Relaxed crystal structures

GaSiO2 (R-3m), relaxed in r2SCAN:
{"group": "R-3m", "cell": {"a": 2.689, "c": 49.909}, "sites": [["Ga", "6c", 0, 0, 0.1921], ["Si", "6c", 0, 0, 0.2858], ["O", "6c", 0, 0, 0.0655], ["O", "6c", 0, 0, 0.3629]]}

GaSiO2 (P-6m2), relaxed in r2SCAN:
{"group": "P-6m2", "cell": {"a": 5.29, "c": 12.054}, "sites": [["Si", "2h", "1/3", "2/3", 0.1337], ["Si", "2i", "2/3", "1/3", 0.1337], ["O", "1c", "1/3", "2/3", 0], ["O", "1e", "2/3", "1/3", 0], ["O", "6n", 0.5, 0.5, 0.1775], ["Ga", "1d", "1/3", "2/3", 0.5], ["Ga", "3k", 0.8339, 0.1661, 0.5]]}

GaSiO2 (P21/c), relaxed in r2SCAN:
{"group": "P2_1/c", "cell": {"a": 8.796, "b": 4.807, "c": 7.616, "beta": 129.54}, "sites": [["Si", "4e", 0.0698, 0.0442, 0.1912], ["O", "4e", 0.0297, 0.3653, 0.2219], ["O", "4e", 0.3058, -0.0119, 0.3571], ["Ga", "4e", 0.5003, 0.993, 0.6986]]}

GaSiO2 (P1), relaxed in r2SCAN:
{"group": "P1", "cell": {"a": 4.931, "b": 5.044, "c": 58.765, "alpha": 87.67, "beta": 89.98, "gamma": 118.51}, "sites": [["Si", "1a", 0.33, 0.66, 0], ["Si", "1a", -0.0004, -0.0034, 0.0185], ["O", "1a", 0.2112, 0.9082, 0.0027], ["O", "1a", 0.0693, 0.3365, 0.0112], ["O", "1a", 0.6407, 0.7643, 0.0146], ["O", "1a", 0.0787, -0.027, 0.0448], ["Si", "1a", -0.0186, -0.0206, 0.0709], ["Si", "1a", 0.6473, 0.3126, 0.0883], ["O", "1a", 0.8438, 0.2112, 0.0723], ["O", "1a", 0.7197, 0.6494, 0.08], ["O", "1a", 0.2825, 0.0861, 0.0864], ["O", "1a", 0.7451, 0.3036, 0.1144], ["Si", "1a", 0.6492, 0.3106, 0.1405], ["Si", "1a", 0.3153, 0.644, 0.1579], ["O", "1a", 0.5125, 0.5433, 0.1419], ["O", "1a", 0.3875, -0.019, 0.1497], ["O", "1a", 0.9508, 0.4173, 0.1559], ["O", "1a", 0.4124, 0.634, 0.184], ["Si", "1a", 0.3165, 0.641, 0.2101], ["Si", "1a", -0.0174, -0.0256, 0.2275], ["O", "1a", 0.1798, 0.8737, 0.2115], ["O", "1a", 0.0548, 0.3113, 0.2193], ["O", "1a", 0.6181, 0.7476, 0.2255], ["O", "1a", 0.0797, -0.0355, 0.2536], ["Si", "1a", -0.0163, -0.0285, 0.2798], ["Si", "1a", 0.6498, 0.3049, 0.2971], ["O", "1a", 0.847, 0.2042, 0.2811], ["O", "1a", 0.722, 0.6418, 0.2889], ["O", "1a", 0.2853, 0.0781, 0.2952], ["O", "1a", 0.7469, 0.295, 0.3232], ["Si", "1a", 0.651, 0.302, 0.3494], ["Si", "1a", 0.3171, 0.6354, 0.3668], ["O", "1a", 0.5143, 0.5347, 0.3507], ["O", "1a", 0.3893, -0.0277, 0.3586], ["O", "1a", -0.0474, 0.4086, 0.3648], ["O", "1a", 0.4142, 0.6255, 0.3928], ["Si", "1a", 0.3182, 0.6325, 0.419], ["Si", "1a", -0.0157, -0.0341, 0.4364], ["O", "1a", 0.1815, -0.1349, 0.4203], ["O", "1a", 0.0565, 0.3028, 0.4282], ["O", "1a", 0.6198, 0.7391, 0.4344], ["O", "1a", 0.0814, -0.044, 0.4625], ["Si", "1a", -0.0145, -0.037, 0.4886], ["Si", "1a", 0.6516, 0.2964, 0.506], ["O", "1a", 0.8488, 0.1957, 0.4899], ["O", "1a", 0.7238, 0.6333, 0.4978], ["O", "1a", 0.2871, 0.0697, 0.504], ["O", "1a", 0.7487, 0.2864, 0.5321], ["Si", "1a", 0.6529, 0.2928, 0.5582], ["Si", "1a", 0.3188, 0.6263, 0.5756], ["O", "1a", 0.5167, 0.5257, 0.5597], ["O", "1a", 0.3909, -0.0371, 0.5674], ["O", "1a", -0.0455, 0.3987, 0.5736], ["O", "1a", 0.4152, 0.617, 0.6018], ["Si", "1a", 0.316, 0.6306, 0.6277], ["Si", "1a", -0.0156, -0.0382, 0.6451], ["O", "1a", 0.1704, -0.1429, 0.6281], ["O", "1a", 0.0585, 0.3019, 0.6375], ["O", "1a", 0.6161, -0.2563, 0.6434], ["O", "1a", 0.0839, -0.0616, 0.6708], ["Ga", "1a", 0.2026, 0.1134, 0.6975], ["Ga", "1a", -0.1634, 0.744, 0.7319], ["Ga", "1a", 0.2868, 0.6138, 0.7175], ["Ga", "1a", 0.7192, 0.1997, 0.7136], ["Ga", "1a", 0.1749, 0.9132, 0.7674], ["Ga", "1a", 0.401, 0.5197, 0.7652], ["Ga", "1a", -0.2138, 0.207, 0.759], ["Ga", "1a", 0.794, 1.1963, 0.8058], ["Ga", "1a", 0.1067, 0.8437, 0.8106], ["Ga", "1a", 0.4608, 0.5177, 0.8097], ["Ga", "1a", 0.0582, 1.123, 0.8484], ["Ga", "1a", 0.4124, 0.7965, 0.8473], ["Ga", "1a", 0.7237, 0.4434, 0.8526], ["Ga", "1a", 0.3397, -0.2687, 0.8903], ["Ga", "1a", 0.7302, 0.4422, 0.8995], ["Ga", "1a", 0.1188, 0.1265, 0.8929], ["Ga", "1a", 0.6834, 0.918, 0.9257], ["Ga", "1a", -0.1689, 0.4801, 0.9443], ["Ga", "1a", 0.2473, 0.0853, 0.9406], ["Ga", "1a", 0.3586, 0.59, 0.9602]]}

GaSiO2 (C2), relaxed in r2SCAN:
{"group": "C2", "cell": {"a": 4.682, "b": 112.292, "c": 4.693, "beta": 90.24}, "sites": [["Si", "2a", 0, 0, 0], ["Si", "2a", 0, 0.517, 0], ["Si", "2b", 0, 0.5336, 0.5], ["Si", "2b", 0, 0.0503, 0.5], ["Si", "2a", 0, 0.0669, 0], ["Si", "2a", 0, 0.5836, 0], ["Si", "2b", 0, 0.6002, 0.5], ["Si", "2b", 0, 0.1168, 0.5], ["Si", "2a", 0, 0.1334, 0], ["Si", "2a", 0, 0.6501, 0], ["Si", "2b", 0, 0.6667, 0.5], ["Si", "2b", 0, 0.1834, 0.5], ["Si", "2a", 0, 0.2, 0], ["Si", "2a", 0, 0.7166, 0], ["Si", "2b", 0, 0.7333, 0.5], ["Si", "2b", 0, 0.2499, 0.5], ["Si", "2a", 0, 0.2665, 0], ["Si", "2a", 0, 0.7832, 0], ["Si", "2b", 0, 0.7997, 0.5], ["Si", "2b", 0, 0.3161, 0.5], ["O", "4c", 0.2493, 0.0087, 0.1298], ["O", "4c", 0.628, 0.0253, 0.2511], ["O", "4c", 0.751, 0.0419, 0.6277], ["O", "4c", 0.1276, 0.0585, 0.751], ["O", "4c", 0.251, 0.0752, 0.1276], ["O", "4c", 0.6276, 0.0918, 0.251], ["O", "4c", 0.751, 0.1084, 0.6276], ["O", "4c", 0.1276, 0.1251, 0.751], ["O", "4c", 0.251, 0.1417, 0.1276], ["O", "4c", 0.6276, 0.1583, 0.251], ["O", "4c", 0.751, 0.175, 0.6276], ["O", "4c", 0.1276, 0.1916, 0.751], ["O", "4c", 0.251, 0.2082, 0.1276], ["O", "4c", 0.6276, 0.2249, 0.251], ["O", "4c", 0.751, 0.2415, 0.6276], ["O", "4c", 0.1277, 0.2581, 0.751], ["O", "4c", 0.2511, 0.2748, 0.1281], ["O", "4c", 0.6297, 0.2914, 0.2512], ["O", "4c", 0.7542, 0.3077, 0.6365], ["O", "4c", 0.1617, 0.3242, 0.7361], ["Ga", "4c", 0.7522, 0.3391, 0.1687], ["Ga", "4c", 0.7478, 0.3508, 0.6667], ["Ga", "4c", 0.7471, 0.3719, 0.8407], ["Ga", "4c", 0.7511, 0.3839, 0.3405], ["Ga", "4c", 0.7512, 0.4049, 0.1589], ["Ga", "4c", 0.7503, 0.417, 0.6587], ["Ga", "4c", 0.7484, 0.438, 0.8401], ["Ga", "4c", 0.7516, 0.4499, 0.3403], ["Ga", "4c", 0.8241, 0.4715, 0.2213], ["Ga", "4c", 0.6759, 0.4833, 0.7166]]}

GaSiO2 (P1), relaxed in r2SCAN:
{"group": "P1", "cell": {"a": 4.969, "b": 5.043, "c": 55.503, "alpha": 88.23, "beta": 91.3, "gamma": 119.54}, "sites": [["Si", "1a", 0.47, 0, 0], ["Si", "1a", 0.4915, 0.4963, 0.0328], ["Si", "1a", -0.0306, 0.4327, 0.0653], ["Si", "1a", 0.4527, -0.0571, 0.0979], ["Si", "1a", 0.5162, 0.4616, 0.13], ["Si", "1a", 0.0011, 0.4157, 0.1627], ["Si", "1a", 0.4739, -0.0688, 0.195], ["Si", "1a", 0.5313, 0.446, 0.2273], ["Si", "1a", 0.0152, 0.3973, 0.2598], ["Si", "1a", 0.489, -0.0881, 0.2922], ["Si", "1a", 0.5482, 0.4275, 0.3244], ["Si", "1a", 0.0338, 0.3816, 0.3571], ["Si", "1a", 0.5055, -0.0998, 0.3893], ["Si", "1a", 0.5487, 0.4104, 0.4218], ["Si", "1a", 0.0235, 0.3465, 0.4543], ["Si", "1a", 0.5151, -0.1573, 0.4871], ["Si", "1a", 0.3957, 0.0221, 0.5336], ["Si", "1a", 0.7108, 0.6821, 0.5336], ["Si", "1a", 0.1477, 0.8213, 0.9535], ["Si", "1a", 0.8027, 0.1614, 0.9535], ["O", "1a", 0.4144, 0.2566, 0.0117], ["O", "1a", 0.524, 0.8075, 0.0213], ["O", "1a", 0.8103, 0.5598, 0.0459], ["O", "1a", 0.2163, 0.3652, 0.0523], ["O", "1a", 0.7132, 0.115, 0.0775], ["O", "1a", 0.1358, 0.6884, 0.0856], ["O", "1a", 0.3917, 0.1905, 0.1108], ["O", "1a", 0.5707, 0.7759, 0.1173], ["O", "1a", 0.8416, 0.5194, 0.1415], ["O", "1a", 0.2639, 0.3596, 0.1512], ["O", "1a", 0.7451, 0.1018, 0.1753], ["O", "1a", 0.1571, 0.6837, 0.1821], ["O", "1a", 0.4118, 0.1794, 0.2077], ["O", "1a", 0.5824, 0.76, 0.2147], ["O", "1a", 0.8563, 0.504, 0.2388], ["O", "1a", 0.2764, 0.3395, 0.2483], ["O", "1a", 0.7584, 0.0831, 0.2724], ["O", "1a", 0.172, 0.6636, 0.2794], ["O", "1a", 0.4263, 0.1593, 0.305], ["O", "1a", 0.5998, 0.7414, 0.3118], ["O", "1a", 0.873, 0.4838, 0.3359], ["O", "1a", 0.2957, 0.3241, 0.3456], ["O", "1a", 0.7804, 0.0673, 0.3698], ["O", "1a", 0.19, 0.6525, 0.3763], ["O", "1a", 0.4495, 0.1546, 0.4015], ["O", "1a", 0.6043, 0.728, 0.4096], ["O", "1a", 0.8697, 0.4782, 0.4348], ["O", "1a", 0.272, 0.2833, 0.4412], ["O", "1a", 0.7501, 0.0349, 0.4658], ["O", "1a", 0.1966, 0.5853, 0.4755], ["O", "1a", 0.4316, 0.0459, 0.5044], ["O", "1a", 0.6777, 0.6977, 0.5045], ["O", "1a", 0.6393, -0.0703, 0.5453], ["O", "1a", 0.0547, 0.757, 0.5409], ["O", "1a", 0.4647, 0.3457, 0.5434], ["O", "1a", 0.1746, 0.7968, 0.9827], ["O", "1a", 0.7687, 0.1458, 0.9826], ["O", "1a", 0.4777, 0.9142, 0.9417], ["O", "1a", 0.0682, 0.0865, 0.9463], ["O", "1a", 0.8882, 0.4977, 0.9437], ["Ga", "1a", 0.5598, 0.353, 0.6277], ["Ga", "1a", 1.0915, 0.8232, 0.6373], ["Ga", "1a", 0.0901, 0.4006, 0.6024], ["Ga", "1a", 0.6072, -0.1221, 0.6143], ["Ga", "1a", -0.0683, 1.0002, 0.6766], ["Ga", "1a", 0.2946, 0.6328, 0.6775], ["Ga", "1a", 0.6192, 0.3209, 0.6749], ["Ga", "1a", 0.6187, 0.2985, 0.7225], ["Ga", "1a", -0.0513, 0.9606, 0.7236], ["Ga", "1a", 0.2778, 0.631, 0.7244], ["Ga", "1a", 0.2767, 0.2748, 0.7639], ["Ga", "1a", 0.6061, 0.9453, 0.7647], ["Ga", "1a", 0.9356, 0.6069, 0.7657], ["Ga", "1a", 0.6232, 0.9064, 0.8117], ["Ga", "1a", 0.9358, 0.5857, 0.8133], ["Ga", "1a", 0.2608, 0.2733, 0.8108], ["Ga", "1a", 0.4667, 1.0851, 0.8511], ["Ga", "1a", 0.9989, 0.5551, 0.8605], ["Ga", "1a", -0.0477, 0.0309, 0.8742], ["Ga", "1a", 0.4687, 0.5086, 0.8857]]}

GaSiO2 (P1), relaxed in r2SCAN:
{"group": "P1", "cell": {"a": 4.949, "b": 4.999, "c": 56.714, "alpha": 87.8, "beta": 91.99, "gamma": 117.41}, "sites": [["Si", "1a", 0.47, 0, 0], ["Si", "1a", 0.4972, 0.4945, 0.032], ["Si", "1a", 0.9922, 0.4436, 0.064], ["Si", "1a", 0.4709, 0.9631, 0.0952], ["Si", "1a", 0.5212, 0.467, 0.127], ["Si", "1a", 0.0202, 0.4291, 0.1589], ["Si", "1a", 0.4894, 0.9528, 0.1899], ["Si", "1a", 0.5364, 0.4546, 0.2217], ["Si", "1a", 0.0351, 0.4156, 0.2536], ["Si", "1a", 0.5051, 0.9388, 0.2846], ["Si", "1a", 0.5529, 0.4409, 0.3164], ["Si", "1a", 0.0526, 0.4036, 0.3484], ["Si", "1a", 0.5208, 0.9308, 0.3792], ["Si", "1a", 0.5581, 0.4299, 0.4111], ["Si", "1a", 0.0553, 0.3858, 0.443], ["Si", "1a", 0.5423, 0.8868, 0.475], ["Si", "1a", 0.4052, 0.0476, 0.5207], ["Si", "1a", 0.7259, 0.7039, 0.5207], ["Si", "1a", 0.1487, 0.8192, 0.9546], ["Si", "1a", 0.7963, 0.1625, 0.9546], ["O", "1a", 0.4126, 0.2614, 0.0109], ["O", "1a", 0.5253, 0.8096, 0.0214], ["O", "1a", 0.8171, 0.551, 0.0443], ["O", "1a", 0.2334, 0.3631, 0.0515], ["O", "1a", 0.7513, 0.1415, 0.0775], ["O", "1a", 0.1706, 0.7208, 0.0816], ["O", "1a", 0.3966, 0.2089, 0.1073], ["O", "1a", 0.5691, 0.785, 0.1153], ["O", "1a", 0.8462, 0.5154, 0.1377], ["O", "1a", 0.2768, 0.3593, 0.1479], ["O", "1a", 0.7768, 0.1304, 0.1727], ["O", "1a", 0.1881, 0.7154, 0.1759], ["O", "1a", 0.4151, 0.1987, 0.2019], ["O", "1a", 0.5816, 0.7717, 0.2101], ["O", "1a", 0.8614, 0.5041, 0.2325], ["O", "1a", 0.2905, 0.3447, 0.2425], ["O", "1a", 0.7915, 0.1167, 0.2674], ["O", "1a", 0.2037, 0.7009, 0.2707], ["O", "1a", 0.4303, 0.1841, 0.2967], ["O", "1a", 0.5987, 0.758, 0.3048], ["O", "1a", 0.8774, 0.4889, 0.3272], ["O", "1a", 0.3082, 0.3328, 0.3373], ["O", "1a", 0.8114, 0.1042, 0.3623], ["O", "1a", 0.221, 0.6922, 0.3652], ["O", "1a", 0.4519, 0.1832, 0.3907], ["O", "1a", 0.6033, 0.7496, 0.4001], ["O", "1a", 0.8824, 0.4894, 0.4228], ["O", "1a", 0.2961, 0.3023, 0.4308], ["O", "1a", 0.8017, 0.098, 0.4569], ["O", "1a", 0.2432, 0.6552, 0.4609], ["O", "1a", 0.4374, 0.0734, 0.4921], ["O", "1a", 0.687, 0.7176, 0.4922], ["O", "1a", 0.6501, 0.9503, 0.5323], ["O", "1a", 0.0723, 0.787, 0.5277], ["O", "1a", 0.4847, 0.3742, 0.5303], ["O", "1a", 0.1811, 0.7947, 0.9832], ["O", "1a", 0.7628, 0.1428, 0.9831], ["O", "1a", 0.4773, 0.9202, 0.943], ["O", "1a", 0.0617, 0.0845, 0.9475], ["O", "1a", 0.8905, 0.5022, 0.9452], ["Ga", "1a", 0.1015, 0.2742, 0.618], ["Ga", "1a", 0.0956, 0.7811, 0.5954], ["Ga", "1a", 0.5956, 0.2811, 0.5955], ["Ga", "1a", 0.6014, 0.7741, 0.618], ["Ga", "1a", 0.6173, 0.253, 0.684], ["Ga", "1a", 0.6121, 0.7598, 0.6629], ["Ga", "1a", 0.1121, 0.2598, 0.6629], ["Ga", "1a", 0.1173, 0.753, 0.6839], ["Ga", "1a", 0.1334, 0.2321, 0.749], ["Ga", "1a", 0.1283, 0.7387, 0.7286], ["Ga", "1a", 0.6283, 0.2386, 0.7286], ["Ga", "1a", 0.6334, 0.7321, 0.749], ["Ga", "1a", 0.6497, 0.2111, 0.8147], ["Ga", "1a", 0.6445, 0.7178, 0.7937], ["Ga", "1a", 0.1444, 0.2178, 0.7937], ["Ga", "1a", 0.1498, 0.7111, 0.8147], ["Ga", "1a", 0.1665, 0.1895, 0.882], ["Ga", "1a", 0.1609, 0.6971, 0.8597], ["Ga", "1a", 0.6611, 0.1969, 0.8596], ["Ga", "1a", 0.6661, 0.6894, 0.8824]]}

GaSiO2 (Amm2), relaxed in r2SCAN:
{"group": "Amm2", "cell": {"a": 43.552, "b": 9.066, "c": 5.313}, "sites": [["Ga", "4c", 0.052, 0, -0.001], ["Ga", "4c", 0.0521, 0, 0.4986], ["Ga", "4c", 0.1151, 0, 0.4989], ["Ga", "4c", 0.1151, 0, 0], ["Ga", "8f", 0.0295, 0.2497, 0.749], ["Ga", "8f", 0.0937, 0.2492, 0.7498], ["Si", "8f", 0.2071, 0.168, 0.7596], ["Si", "8f", 0.2811, 0.1678, 0.7594], ["Si", "8f", 0.3723, 0.1676, 1.0464], ["Si", "8f", 0.4463, 0.1677, 1.0463], ["O", "4c", 0.1951, 0, 0.7595], ["O", "4c", 0.2932, 0, 0.7411], ["O", "4c", 0.3601, 0, 1.0647], ["O", "4c", 0.4586, 0, 1.0467], ["O", "8f", 0.1948, 0.25, 0.5096], ["O", "8f", 0.2441, 0.1695, 0.7596], ["O", "8f", 0.2933, 0.2406, 1.0184], ["O", "8f", 0.3602, 0.2406, 0.7874], ["O", "8f", 0.4093, 0.1684, 1.0463], ["O", "8f", 0.4586, 0.2502, 0.2961]]}
